Relaxed structures from a DFT study of gaseous ScCl2(OEt); name: dichloro(ethoxo)scandium

They can include metastable forms and fragments. An ion may have rearranged or come apart. Learned potentials proposed many of the starting structures.

The neutral form of ScCl2(OEt) (2 C, 2 Cl, 5 H, 1 O and 1 Sc atoms, singlet), relaxed in ωB97X-D3(BJ):
11
pbc="F F F"
Sc 1.804 1.106 1.044
Cl 2.369 0.853 3.264
Cl 3.242 2.004 -0.515
C -0.852 -1.076 -0.983
C -1.065 0.056 0.007
O 0.167 0.538 0.489
H -0.329 -1.909 -0.506
H -0.259 -0.733 -1.835
H -1.813 -1.44 -1.354
H -1.664 -0.285 0.859
H -1.599 0.885 -0.47

The cation of ScCl2(OEt) (2 C, 2 Cl, 5 H, 1 O and 1 Sc atoms, charge +1, doublet), relaxed in ωB97X-D3(BJ):
11
pbc="F F F"
Sc 1.612 1.313 1.138
Cl 2.034 -0.401 2.481
Cl 2.737 1.545 -0.76
C -0.417 -0.936 -0.686
C -1.134 0.238 -0.078
O -0.386 1.127 0.612
H 0.08 -1.526 0.089
H 0.328 -0.595 -1.41
H -1.128 -1.581 -1.204
H -1.978 -0.031 0.611
H -1.746 0.846 -0.792

The anion of ScCl2(OEt) (2 C, 2 Cl, 5 H, 1 O and 1 Sc atoms, charge -1, doublet), relaxed in ωB97X-D3(BJ):
11
pbc="F F F"
Sc 1.41 1.52 1.182
Cl 1.357 2.623 3.334
Cl 3.308 1.719 -0.301
C -0.527 -1.096 -1.17
C -1.026 -0.401 0.096
O -0.074 0.44 0.63
H 0.367 -1.685 -0.946
H -0.257 -0.351 -1.924
H -1.293 -1.76 -1.586
H -1.319 -1.17 0.832
H -1.946 0.161 -0.146

The neutral form of ScCl(OEt) (2 C, 1 Cl, 5 H, 1 O and 1 Sc atoms, doublet), relaxed in ωB97X-D3(BJ):
10
pbc="F F F"
Sc -0.182 -0.346 2.617
Cl -2.243 -1.296 3.06
C -0.286 0.025 -1.18
C 0.903 0.396 -0.309
O 0.636 0.15 1.048
H -0.066 0.218 -2.234
H -0.529 -1.034 -1.065
H -1.165 0.612 -0.898
H 1.785 -0.182 -0.606
H 1.148 1.458 -0.435

The cation of ScCl(OEt) (2 C, 1 Cl, 5 H, 1 O and 1 Sc atoms, charge +1, singlet), relaxed in ωB97X-D3(BJ):
10
pbc="F F F"
Sc -0.579 -0.605 2.515
Cl -2.642 -1.197 1.945
C -0.108 0.089 -1.132
C 0.935 0.385 -0.077
O 0.461 -0.017 1.228
H 0.268 0.402 -2.108
H -0.326 -0.98 -1.179
H -1.034 0.633 -0.933
H 1.864 -0.161 -0.25
H 1.16 1.451 -0.009

The anion of ScCl(OEt) (2 C, 1 Cl, 5 H, 1 O and 1 Sc atoms, charge -1, singlet), relaxed in ωB97X-D3(BJ):
10
pbc="F F F"
Sc 0.101 -2.639 0.612
Cl -1.995 -3.661 0.105
C -0.213 1.078 -0.65
C 0.688 0.551 0.464
O 0.597 -0.822 0.594
H -0.13 2.168 -0.74
H -1.255 0.82 -0.445
H 0.065 0.623 -1.605
H 1.73 0.841 0.252
H 0.413 1.041 1.412
